Relaxed crystal structures

LiFeSi2O6 (P43), relaxed in r2SCAN+U:
{"group": "P4_3", "cell": {"a": 7.712, "c": 9.208}, "sites": [["Li", "4a", 0.0722, 0.6945, 0.499], ["Fe", "4a", 0.4198, 0.9424, -0.0003], ["Si", "4a", 0.3547, 0.6439, 0.24], ["Si", "4a", 0.1172, 0.8478, 0.7517], ["O", "4a", 0.5097, 0.6171, 0.3567], ["O", "4a", 0.0997, 0.9417, 0.5916], ["O", "4a", 0.1704, 0.6118, 0.3202], ["O", "4a", 0.1088, 0.6479, 0.7017], ["O", "4a", 0.3583, 0.8405, 0.1771], ["O", "4a", 0.2872, 0.9042, 0.8366]]}

FeTi2O5F (I41md), relaxed in r2SCAN+U:
{"group": "I4_1md", "cell": {"a": 3.799, "c": 29.18}, "sites": [["Fe", "4a", 0, 0, 0], ["Ti", "4a", 0, 0, 0.3387], ["Ti", "4a", 0, 0, 0.6697], ["F", "4a", 0, 0, 0.265], ["O", "4a", 0, 0, 0.4035], ["O", "4a", 0, 0, 0.5993], ["O", "4a", 0, 0, 0.7358], ["O", "4a", 0, 0, 0.0697], ["O", "4a", 0, 0, 0.9306]]}

K2Fe2SiO6 (P43), relaxed in r2SCAN+U:
{"group": "P4_3", "cell": {"a": 5.505, "c": 23.87}, "sites": [["K", "4a", 0.7365, 0.2179, 0.994], ["K", "4a", 0.7424, 0.7326, 0.0926], ["Si", "4a", 0.2822, 0.793, 0.0001], ["Fe", "4a", 0.2026, 0.2905, 0.0822], ["Fe", "4a", 0.7037, 0.218, 0.1685], ["O", "4a", 0.2261, 0.6078, 0.0515], ["O", "4a", 0.2655, 0.0712, 0.0233], ["O", "4a", 0.3941, 0.2538, 0.1437], ["O", "4a", 0.882, 0.2561, 0.1038], ["O", "4a", 0.7526, 0.4359, 0.2294], ["O", "4a", 0.7581, 0.9054, 0.1983]]}

Na2Fe2GeO6 (P43), relaxed in r2SCAN+U:
{"group": "P4_3", "cell": {"a": 5.431, "c": 22.073}, "sites": [["Na", "4a", 0.6993, 0.208, 0.994], ["Na", "4a", 0.7937, 0.7074, 0.0832], ["Ge", "4a", 0.3096, 0.8052, -0.0053], ["Fe", "4a", 0.1804, 0.3003, 0.0803], ["Fe", "4a", 0.6749, 0.1859, 0.1632], ["O", "4a", 0.2055, 0.636, 0.0567], ["O", "4a", 0.2833, 0.1188, 0.0124], ["O", "4a", 0.3485, 0.2397, 0.1502], ["O", "4a", 0.8414, 0.2671, 0.0923], ["O", "4a", 0.7637, 0.3678, 0.235], ["O", "4a", 0.7399, 0.8482, 0.178]]}

Na2FeAlO4 (P41), relaxed in r2SCAN+U:
{"group": "P4_1", "cell": {"a": 7.694, "c": 7.123}, "sites": [["Na", "4a", 0.4498, 0.7368, 0.0048], ["Na", "4a", 0.9559, 0.2637, 0], ["Fe", "4a", 0.0569, 0.7435, -0.0004], ["Al", "4a", 0.5666, 0.2581, 0.0065], ["O", "4a", 0.2136, 0.9265, 0.0359], ["O", "4a", 0.6996, 0.4412, 0.0542], ["O", "4a", 0.9167, 0.7098, 0.2122], ["O", "4a", 0.4473, 0.208, 0.2105]]}

Na2FeAlO4 (P41), relaxed in r2SCANh:
{"group": "P4_1", "cell": {"a": 7.678, "c": 7.089}, "sites": [["Na", "4a", 0.4497, 0.7383, 0.0048], ["Na", "4a", 0.9548, 0.2622, 0.0002], ["Fe", "4a", 0.0575, 0.7439, -0.0001], ["Al", "4a", 0.5659, 0.2578, 0.0061], ["O", "4a", 0.2124, 0.9271, 0.0372], ["O", "4a", 0.6998, 0.4403, 0.0537], ["O", "4a", 0.9178, 0.7083, 0.2122], ["O", "4a", 0.4457, 0.2086, 0.2102]]}

KNaFeAlO4 (P41), relaxed in r2SCAN+U:
{"group": "P4_1", "cell": {"a": 7.847, "c": 7.475}, "sites": [["Na", "4a", 0.4589, 0.742, 0.005], ["K", "4a", 0.9657, 0.2492, 0.0037], ["Fe", "4a", 0.0584, 0.7346, 0.0095], ["Al", "4a", 0.5438, 0.264, -0.0047], ["O", "4a", 0.1966, 0.9199, 0.0728], ["O", "4a", 0.6849, 0.4324, 0.0469], ["O", "4a", 0.9251, 0.6582, 0.1995], ["O", "4a", 0.4286, 0.2241, 0.1945]]}

KNaFeAlO4 (P41), relaxed in r2SCAN+U:
{"group": "P4_1", "cell": {"a": 7.75, "c": 7.582}, "sites": [["K", "4a", 0.4781, 0.7377, 0.005], ["Na", "4a", 0.9761, 0.2604, -0.0028], ["Fe", "4a", 0.0308, 0.7482, -0.015], ["Al", "4a", 0.5671, 0.2494, 0.0183], ["O", "4a", 0.1965, 0.9174, 0.0261], ["O", "4a", 0.6809, 0.431, 0.098], ["O", "4a", 0.8929, 0.727, 0.1885], ["O", "4a", 0.4636, 0.144, 0.1943]]}

Na2FeAlO4 (P21), relaxed in r2SCAN+U:
{"group": "P2_1", "cell": {"a": 7.07, "b": 5.263, "c": 5.565, "beta": 90.14}, "sites": [["Na", "2a", 0.1268, 0.4857, 0.4331], ["Na", "2a", 0.383, 0.49, 0.9199], ["Fe", "2a", 0.1313, 0.0074, 0.0671], ["Al", "2a", 0.3783, 0.0012, 0.5654], ["O", "2a", 0.0923, 0.3569, 0.0394], ["O", "2a", 0.4244, 0.3293, 0.5379], ["O", "2a", 0.1721, 0.9301, 0.3959], ["O", "2a", 0.3406, 0.9265, 0.8719]]}
